Relaxed structures: R-3c Al2O3(11-23) on Fm-3m RbI(100)

2 cells of Al2O3(11-23) on 3 of RbI(100), with [01-1-1] along [011]; the film is strained by +2.3% and −3.2% in the plane and +0.5% along its normal. The learned potential PET-MAD placed the film on the substrate, for up to three pairs of terminations. DFT then relaxed up to 6 Å on each side of the interface, with the rest of the substrate held and the rest of the film rigid, and the same atoms of each slab alone.

The strained slab of R-3c Al2O3(11-23) alone (64 Al and 96 O atoms), relaxed in r2SCAN+rVV10:
160
Lattice="5.1726 0 0 0 15.5178 0 0 0 28.8" pbc="T T F"
O 4.468 1.092 6.76
O 1.882 8.851 6.76
Al 2.788 0.889 6.87
O 3.632 3.728 6.931
O 2.885 6.094 6.939
Al 0.202 8.648 6.87
O 1.045 11.487 6.931
O 0.299 13.853 6.939
O 0.813 4.317 7.042
O 3.399 12.076 7.042
Al 4.53 5.342 7.106
Al 1.943 13.101 7.106
O 0.197 6.963 7.192
O 2.784 14.722 7.192
O 1.584 1.941 7.299
Al 5.094 2.744 7.261
O 4.17 9.7 7.299
Al 2.508 10.503 7.261
Al 2.32 4.594 7.934
Al 2.1 7.307 7.909
Al 4.906 12.353 7.934
Al 4.686 15.066 7.909
O 4.181 5.299 8.928
O 1.594 13.058 8.928
O 0.747 0.205 9.081
Al 1.696 1.848 9.149
O 5.094 2.621 9.106
O 3.333 7.964 9.081
Al 4.282 9.607 9.149
O 2.507 10.38 9.106
O 3.228 0.76 9.194
O 1.49 6.107 9.238
O 0.641 8.519 9.194
O 4.076 13.866 9.238
Al 4.879 6.89 9.343
Al 2.293 14.649 9.343
O 2.468 3.452 9.428
O 5.054 11.211 9.428
Al 4.232 3.935 10.093
Al 1.646 11.694 10.093
Al 4.663 1.215 10.325
Al 2.077 8.974 10.325
O 1.313 1.718 10.99
O 3.899 9.477 10.99
O 0.515 4.423 11.149
Al 1.59 5.988 11.096
O 3.102 12.182 11.149
Al 4.176 13.747 11.096
O 4.921 6.833 11.16
O 2.334 14.592 11.16
O 3.859 2.52 11.38
Al 2.018 3.333 11.394
O 3.072 4.915 11.382
O 1.273 10.279 11.38
Al 4.604 11.092 11.394
O 0.485 12.674 11.382
O 2.274 7.62 11.555
O 4.86 15.379 11.555
Al 1.465 0.342 12.185
Al 4.051 8.101 12.185
Al 4.512 5.418 12.435
Al 1.926 13.176 12.435
O 1.116 5.898 13.066
O 3.702 13.657 13.066
O 2.904 0.843 13.238
Al 3.957 2.426 13.227
O 2.118 3.24 13.241
O 0.318 8.601 13.238
Al 1.371 10.185 13.227
O 4.704 10.999 13.241
O 0.293 1.336 13.473
O 3.667 6.699 13.47
Al 1.826 7.513 13.484
O 2.88 9.095 13.473
O 1.081 14.458 13.47
Al 4.412 15.272 13.484
O 4.668 4.041 13.646
O 2.082 11.8 13.646
Al 1.273 4.522 14.275
Al 3.859 12.281 14.275
Al 1.734 1.838 14.525
Al 4.32 9.597 14.525
O 3.51 2.319 15.156
O 0.924 10.078 15.156
O 2.712 5.022 15.328
Al 3.765 6.606 15.317
O 1.925 7.42 15.331
O 0.126 12.781 15.328
Al 1.179 14.365 15.317
O 4.512 15.179 15.331
O 0.889 3.12 15.56
Al 4.22 3.934 15.574
O 0.101 5.516 15.563
O 3.475 10.879 15.56
Al 1.634 11.693 15.574
O 2.688 13.274 15.563
O 1.89 0.462 15.736
O 4.476 8.221 15.736
Al 3.667 0.943 16.366
Al 1.081 8.702 16.366
Al 1.542 6.018 16.615
Al 4.128 13.777 16.615
O 3.318 6.499 17.247
O 0.732 14.258 17.247
O 5.107 1.443 17.418
Al 0.987 3.027 17.407
O 4.32 3.841 17.421
O 2.521 9.202 17.418
Al 3.573 10.786 17.407
O 1.734 11.6 17.421
Al 1.442 0.355 17.664
O 2.496 1.936 17.653
O 0.697 7.3 17.65
Al 4.028 8.114 17.664
O 5.082 9.695 17.653
O 3.283 15.059 17.65
O 1.695 4.642 17.806
O 4.281 12.401 17.806
Al 3.515 5.142 18.476
Al 0.929 12.901 18.476
Al 3.953 2.422 18.708
Al 1.366 10.181 18.708
O 0.54 2.911 19.372
O 3.126 10.67 19.372
Al 0.715 7.232 19.461
Al 3.301 14.991 19.461
O 1.527 0.252 19.552
Al 1.306 4.519 19.65
O 4.951 5.603 19.591
O 4.113 8.011 19.552
Al 3.892 12.278 19.65
O 2.365 13.362 19.591
O 3.082 3.737 19.69
O 2.263 6.154 19.72
O 0.496 11.496 19.69
O 4.85 13.913 19.72
O 4.006 1.062 19.875
O 1.419 8.82 19.875
Al 0.695 1.768 20.863
Al 3.505 6.809 20.882
Al 3.281 9.526 20.863
Al 0.919 14.568 20.882
Al 3.098 3.616 21.532
O 1.431 4.426 21.504
Al 0.511 11.375 21.532
O 4.017 12.185 21.504
O 0.232 7.158 21.619
O 2.818 14.917 21.619
Al 3.657 1.018 21.694
Al 1.071 8.777 21.694
O 2.2 2.045 21.759
O 4.787 9.804 21.759
O 0.132 0.263 21.857
O 4.555 2.629 21.87
O 2.718 8.021 21.857
O 1.969 10.388 21.87
O 3.725 5.264 22.039
Al 0.235 5.479 21.972
O 1.138 13.023 22.039
Al 2.821 13.237 21.972
